Relaxed crystal structures

CaGaGeH (P3m1), relaxed in r2SCANh:
{"group": "P3m1", "cell": {"a": 4.108, "c": 4.772}, "sites": [["Ca", "1a", 0, 0, 0], ["Ga", "1b", "1/3", "2/3", 0.4389], ["Ge", "1c", "2/3", "1/3", 0.5733], ["H", "1b", "1/3", "2/3", 0.0795]]}

GaGeTe (R-3m), relaxed in r2SCANh:
{"group": "R-3m", "cell": {"a": 4.061, "c": 35.949}, "sites": [["Ga", "6c", 0, 0, 0.2547], ["Ge", "6c", 0, 0, 0.3223], ["Te", "6c", 0, 0, 0.1134]]}

CuGaGeS4 (I-4), relaxed in r2SCANh:
{"group": "I-4", "cell": {"a": 5.354, "c": 9.983}, "sites": [["Cu", "2a", 0, 0, 0], ["Ga", "2b", 0, 0, 0.5], ["Ge", "2c", 0, 0.5, 0.25], ["S", "8g", 0.2491, 0.2537, 0.13]]}

CuGaGeS4 (P2), relaxed in r2SCANh:
{"group": "P2", "cell": {"a": 5.299, "b": 10.12, "c": 5.3, "beta": 90.07}, "sites": [["Cu", "1a", 0, 0, 0], ["Cu", "1d", 0.5, 0.5047, 0.5], ["Ga", "1a", 0, 0.499, 0], ["Ga", "1b", 0, 0.2588, 0.5], ["Ge", "1c", 0.5, 0.7479, 0], ["Ge", "1d", 0.5, 0.0046, 0.5], ["S", "2e", 0.2445, 0.6364, 0.249], ["S", "2e", 0.2536, 0.3745, 0.7575], ["S", "2e", 0.2543, 0.8726, 0.7436], ["S", "2e", 0.2576, 0.1267, 0.2523]]}

AgGaGeSe4 (I-4), relaxed in r2SCANh:
{"group": "I-4", "cell": {"a": 5.949, "c": 10.277}, "sites": [["Ag", "2a", 0, 0, 0], ["Ga", "2b", 0, 0, 0.5], ["Ge", "2c", 0, 0.5, 0.25], ["Se", "8g", 0.2617, 0.2717, 0.1372]]}

CdGeP2 (I-42d), relaxed in r2SCANh:
{"group": "I-42d", "cell": {"a": 5.75, "c": 10.8}, "sites": [["Cd", "4a", 0, 0, 0], ["Ge", "4b", 0, 0, 0.5], ["P", "8d", 0.2841, 0.25, 0.125]]}

CdGa2GeN4 (Pmn21), relaxed in r2SCANh:
{"group": "Pmn2_1", "cell": {"a": 6.59, "b": 5.56, "c": 5.29}, "sites": [["Cd", "2a", 0, 0.8353, 0], ["Ge", "2a", 0, 0.1824, 0.5016], ["Ga", "4b", 0.2508, 0.3336, 0.0011], ["N", "2a", 0, 0.8537, 0.4254], ["N", "2a", 0, 0.2144, 0.8519], ["N", "4b", 0.2198, 0.3437, 0.3668]]}

CdGa2GeN4 (I-4), relaxed in r2SCANh:
{"group": "I-4", "cell": {"a": 4.582, "c": 9.215}, "sites": [["Cd", "2a", 0, 0, 0], ["Ga", "2b", 0, 0, 0.5], ["Ge", "2c", 0, 0.5, 0.25], ["Ga", "2d", 0, 0.5, 0.75], ["N", "8g", 0.2659, 0.2837, 0.1385]]}
